Relaxed structures: P63/m LaBr3(10-10) on P42/mnm TiO2(101)

2 cells of LaBr3(10-10) on 3 of TiO2(101), with [0001] along [010]; the film is strained by +2.7% and +1.6% in the plane and −1.8% along its normal. The learned potential PET-MAD placed the film on the substrate, for up to three pairs of terminations. DFT then relaxed up to 6 Å on each side of the interface, with the rest of the substrate held and the rest of the film rigid, and the same atoms of each slab alone.

The interface (36 Br, 12 La, 96 O and 48 Ti atoms), relaxed in r2SCAN+rVV10:
192
Lattice="4.5875 0 0 0 16.3744 0 0 0 53.76" pbc="T T F"
O 0.961 1.795 7.365
O 1.33 4.523 7.366
O 0.961 7.253 7.365
O 1.33 9.981 7.366
O 0.961 12.711 7.365
O 1.33 15.439 7.366
Ti 0.228 0.342 8.17
Ti 2.066 3.07 8.17
Ti 0.228 5.8 8.17
Ti 2.066 8.528 8.17
Ti 0.228 11.258 8.17
Ti 2.066 13.986 8.17
O 3.197 1.435 8.81
O 3.683 4.165 8.811
O 3.197 6.893 8.81
O 3.683 9.623 8.811
O 3.197 12.351 8.81
O 3.683 15.081 8.811
O 0.923 0.213 9.843
O 1.37 2.943 9.843
O 0.923 5.671 9.843
O 1.37 8.401 9.843
O 0.923 11.13 9.843
O 1.37 13.859 9.843
Ti 2.401 1.361 10.523
Ti 4.48 4.089 10.521
Ti 2.401 6.819 10.523
Ti 4.48 9.547 10.521
Ti 2.401 12.277 10.523
Ti 4.48 15.005 10.521
O 3.674 2.569 11.312
O 3.206 5.298 11.312
O 3.674 8.027 11.312
O 3.206 10.756 11.312
O 3.674 13.485 11.312
O 3.206 16.214 11.312
O 1.404 1.347 12.28
O 0.891 4.076 12.282
O 1.404 6.805 12.28
O 0.891 9.534 12.282
O 1.404 12.264 12.28
O 0.891 14.992 12.282
Ti 0 2.554 13.048
Ti 2.294 5.283 13.048
Ti 0 8.012 13.048
Ti 2.294 10.741 13.048
Ti 0 13.47 13.048
Ti 2.294 16.199 13.048
O 3.689 0.998 13.805
O 3.192 3.727 13.805
O 3.689 6.456 13.805
O 3.192 9.185 13.805
O 3.689 11.914 13.805
O 3.192 14.643 13.805
O 0.898 2.507 14.778
O 1.396 5.237 14.778
O 0.898 7.966 14.778
O 1.396 10.695 14.778
O 0.898 13.424 14.778
O 1.396 16.153 14.778
Ti 0 0.952 15.534
Ti 2.294 3.681 15.534
Ti 0 6.41 15.534
Ti 2.294 9.139 15.534
Ti 0 11.868 15.534
Ti 2.294 14.597 15.534
O 3.192 2.125 16.29
O 3.689 4.854 16.29
O 3.192 7.583 16.29
O 3.689 10.312 16.29
O 3.192 13.041 16.29
O 3.689 15.77 16.29
O 0.898 0.905 17.263
O 1.396 3.634 17.263
O 0.898 6.363 17.263
O 1.396 9.092 17.263
O 0.898 11.821 17.263
O 1.396 14.55 17.263
Ti 2.294 2.078 18.02
Ti 0 4.807 18.02
Ti 2.294 7.536 18.02
Ti 0 10.265 18.02
Ti 2.294 12.995 18.02
Ti 0 15.724 18.02
O 3.192 0.522 18.776
O 3.689 3.251 18.776
O 3.192 5.98 18.776
O 3.689 8.71 18.776
O 3.192 11.439 18.776
O 3.689 14.168 18.776
O 1.396 2.032 19.749
O 0.898 4.761 19.749
O 1.396 7.49 19.749
O 0.898 10.219 19.749
O 1.396 12.948 19.749
O 0.898 15.677 19.749
Ti 2.294 0.476 20.505
Ti 0 3.205 20.505
Ti 2.294 5.934 20.505
Ti 0 8.663 20.505
Ti 2.294 11.392 20.505
Ti 0 14.121 20.505
O 3.693 1.678 21.3
O 3.191 4.388 21.273
O 3.691 7.131 21.251
O 3.188 9.865 21.3
O 3.69 12.575 21.274
O 3.19 15.318 21.251
O 1.386 0.447 22.231
O 0.93 3.17 22.235
O 1.391 5.892 22.232
O 0.907 8.634 22.231
O 1.364 11.357 22.235
O 0.902 14.079 22.232
Ti 0.087 1.66 22.996
Ti 2.24 4.38 23.04
Ti 0.079 7.084 23.015
Ti 2.206 9.847 22.996
Ti 0.054 12.567 23.04
Ti 2.215 15.271 23.015
O 3.675 0.082 23.694
O 3.683 5.514 23.697
O 3.206 8.269 23.694
O 3.198 13.701 23.697
O 3.256 2.828 23.81
O 3.625 11.015 23.81
O 0.961 1.581 24.724
O 1.359 4.308 24.729
O 0.92 7.052 24.674
O 1.333 9.768 24.725
O 0.935 12.495 24.729
O 1.373 15.239 24.674
Ti 2.453 8.103 25.347
Ti 4.428 16.29 25.347
Ti 2.436 2.589 25.448
Ti 4.41 5.329 25.42
Ti 4.446 10.777 25.448
Ti 2.472 13.517 25.42
O 3.32 6.718 26.046
O 3.561 14.905 26.046
O 3.358 1.263 26.166
O 3.523 9.45 26.166
O 3.511 4.022 26.411
O 3.37 12.21 26.411
Br 1.106 5.906 27.615
Br 1.188 14.093 27.615
Br 1.178 2.328 28.305
Br 1.116 10.515 28.304
La 3.441 4.391 28.825
La 3.44 12.578 28.825
Br 3.401 7.67 29.327
Br 3.48 15.857 29.327
Br 1.142 5.224 30.92
Br 1.152 13.411 30.92
La 1.17 0.241 31.173
La 1.124 8.428 31.173
Br 3.463 2.394 31.285
Br 3.417 10.581 31.285
Br 3.441 7.236 32.856
Br 3.441 15.423 32.856
Br 1.146 1.507 34.047
Br 1.146 9.694 34.047
Br 1.15 6.343 35.48
Br 1.15 14.53 35.48
La 3.439 0.271 35.746
La 3.439 8.458 35.746
Br 3.442 3.48 36.037
Br 3.442 11.667 36.037
Br 1.146 1.17 37.643
Br 1.146 9.357 37.643
La 1.148 4.378 37.939
La 1.148 12.565 37.939
Br 3.438 6.497 38.205
Br 3.438 14.685 38.205
Br 3.441 3.143 39.636
Br 3.441 11.33 39.636
Br 1.146 5.6 40.827
Br 1.146 13.788 40.827
Br 1.15 2.275 42.263
Br 1.15 10.462 42.263
La 3.439 4.392 42.524
La 3.439 12.579 42.524
Br 3.443 7.594 42.727
Br 3.443 15.781 42.727
Br 1.149 5.318 44.417
Br 1.149 13.505 44.417
La 1.152 0.261 44.642
La 1.152 8.448 44.642
Br 3.439 2.466 44.975
Br 3.439 10.654 44.975
Br 3.446 7.546 46.422
Br 3.446 15.733 46.422

The strained slab of P63/m LaBr3(10-10) alone (36 Br and 12 La atoms), relaxed in r2SCAN+rVV10:
48
Lattice="4.5875 0 0 0 16.3744 0 0 0 33.6" pbc="T T F"
Br 1.149 5.306 7.233
Br 1.149 13.488 7.228
Br 1.148 2.19 8.659
Br 1.154 10.378 8.659
La 3.44 4.405 9.003
La 3.439 12.594 9.002
Br 3.444 7.53 9.215
Br 3.441 15.718 9.215
Br 1.146 5.255 10.913
Br 1.148 13.441 10.913
La 1.146 0.274 11.109
La 1.148 8.462 11.108
Br 3.439 2.382 11.379
Br 3.44 10.572 11.378
Br 3.441 7.248 12.806
Br 3.441 15.435 12.806
Br 1.146 1.519 13.997
Br 1.146 9.706 13.997
Br 1.15 6.354 15.43
Br 1.15 14.542 15.43
La 3.44 0.283 15.696
La 3.44 8.47 15.696
Br 3.443 3.492 15.987
Br 3.443 11.679 15.987
Br 1.147 1.181 17.593
Br 1.147 9.369 17.593
La 1.148 4.39 17.889
La 1.148 12.577 17.889
Br 3.438 6.509 18.155
Br 3.438 14.697 18.155
Br 3.441 3.155 19.587
Br 3.441 11.342 19.587
Br 1.146 5.612 20.777
Br 1.146 13.8 20.777
Br 1.15 2.287 22.213
Br 1.15 10.474 22.213
La 3.439 4.404 22.474
La 3.439 12.591 22.474
Br 3.444 7.606 22.677
Br 3.444 15.793 22.677
Br 1.15 5.33 24.367
Br 1.15 13.517 24.367
La 1.152 0.273 24.592
La 1.152 8.46 24.592
Br 3.44 2.478 24.925
Br 3.44 10.665 24.925
Br 3.446 7.558 26.372
Br 3.446 15.745 26.372
